Relaxed structures from a DFT study of interstitial Li in LiAl (Fd-3m)

They can include metastable forms and reference structures, such as a clean host or a free molecule. Learned potentials proposed many of the starting structures, and made any amorphous part.

A periodic cell (Al54Li55), relaxed in r2SCAN:
109
Lattice="0 9.5155 9.5155 9.5155 0 9.5155 9.5155 9.5155 0" pbc="T T T"
Al 3.257 3.192 0.07
Al 1.567 1.503 1.501
Al 4.828 4.777 1.641
Al 7.934 7.926 1.574
Al 0.019 3.127 3.125
Li 3.108 3.11 3.108
Al 3.257 0.072 3.19
Al 3.184 6.341 3.162
Li 6.402 6.351 3.215
Al 6.356 9.509 3.168
Li 9.502 9.514 3.178
Al 6.552 3.367 3.365
Al 1.603 4.719 4.717
Al 4.761 7.926 4.747
Al 11.148 7.963 4.738
Al 7.932 11.098 4.745
Al 4.828 1.643 4.775
Li 4.72 4.757 4.755
Li 7.959 7.918 4.772
Li 11.095 11.091 4.772
Al 8.054 4.869 4.867
Al 3.184 3.164 6.339
Li 6.402 3.217 6.349
Li 3.225 6.333 6.331
Li 6.365 9.514 6.314
Al 9.529 9.507 6.341
Li 12.734 9.549 6.33
Al 6.312 12.642 6.347
Li 9.502 12.687 6.314
Al 6.342 6.37 6.369
Li 9.605 6.419 6.418
Al 1.393 7.723 7.721
Al 7.934 1.575 7.924
Al 4.761 4.749 7.924
Li 7.959 4.773 7.916
Al 14.281 7.919 7.918
Al 4.688 11.018 7.895
Li 7.959 11.091 7.908
Al 11.105 11.095 7.918
Li 14.302 11.116 7.918
Al 7.904 14.235 7.931
Li 11.058 14.254 7.871
Al 11.148 4.74 7.961
Li 4.837 7.98 7.978
Al 7.926 7.963 7.961
Li 11.148 7.962 7.96
Li 2.755 9.085 9.083
Li 6.295 12.625 9.436
Al 12.632 15.828 9.445
Al 6.356 3.17 9.508
Li 9.502 3.18 9.512
Li 6.365 6.316 9.512
Al 9.528 6.343 9.505
Li 12.734 6.331 9.547
Li 9.517 9.549 9.547
Al 12.703 9.518 9.516
Li 15.87 9.489 9.487
Al 9.526 12.679 9.512
Li 12.674 12.685 9.487
Al 6.349 15.856 9.512
Al 6.377 9.587 9.585
Li 9.518 15.848 9.553
Li 3.972 10.303 10.301
Al 4.688 7.897 11.016
Li 7.942 14.272 11.048
Al 7.932 4.747 11.096
Li 11.095 4.774 11.089
Li 7.959 7.91 11.089
Al 11.105 7.919 11.094
Li 14.302 7.92 11.114
Li 11.105 11.116 11.114
Al 14.273 11.087 11.085
Li 17.459 11.056 11.055
Al 11.111 14.264 11.089
Li 14.242 14.273 11.055
Al 7.962 11.159 11.157
Li 11.165 17.495 11.165
Li 5.19 11.52 11.519
Al 6.312 6.349 12.64
Li 6.295 9.438 12.623
Li 15.829 12.643 12.641
Li 9.501 6.316 12.685
Al 9.526 9.514 12.678
Li 12.674 9.489 12.683
Li 9.537 12.732 12.73
Al 12.695 12.686 12.684
Li 12.699 15.832 12.693
Al 9.556 15.886 12.67
Al 7.904 7.933 14.233
Li 17.371 14.186 14.184
Li 11.058 7.873 14.252
Li 7.942 11.05 14.27
Al 11.111 11.091 14.263
Li 14.242 11.056 14.271
Li 11.103 14.289 14.287
Al 14.283 14.262 14.26
Li 14.276 17.425 14.287
Al 18.921 15.736 15.735
Al 12.632 9.447 15.826
Li 9.518 9.555 15.847
Li 12.699 12.695 15.83
Li 15.873 15.832 15.83
Al 6.349 9.514 15.854
Al 9.556 12.672 15.884
Al 12.692 15.859 15.857
Li 14.276 14.289 17.423
Li 17.439 17.388 17.387
Li 11.165 11.166 17.493
Al 19.013 18.962 18.96
